Relaxed surfaces of GeAs (C2/m)

Miller indices refer to the conventional cell with roughly a = 14.0 Å, b = 3.8 Å, c = 7.8 Å, beta = 102.3°. A slab's termination, or an adsorbate's site, needn't be the most stable one. Unless it was free, the lattice is the bulk crystal's, which may come from another functional.

A (100) slab (8 As and 8 Ge atoms), relaxed in r2SCAN:
16
Lattice="3.7711 0 0 0 7.8196 0 0 0 24.7875" pbc="T T F"
As 1.886 6.37 6.949
As 0 2.303 7.014
Ge 0 7.772 7.638
Ge 1.886 2.721 8.554
Ge 1.886 5.11 9.114
Ge 0 0.052 10.052
As 1.886 1.464 10.721
As 0 5.516 10.66
As 0 0.453 14.066
As 1.886 4.221 14.128
Ge 1.886 1.866 14.735
Ge 0 4.627 15.674
Ge 0 7.016 16.234
Ge 1.886 1.965 17.149
As 0 3.367 17.838
As 1.886 7.434 17.773
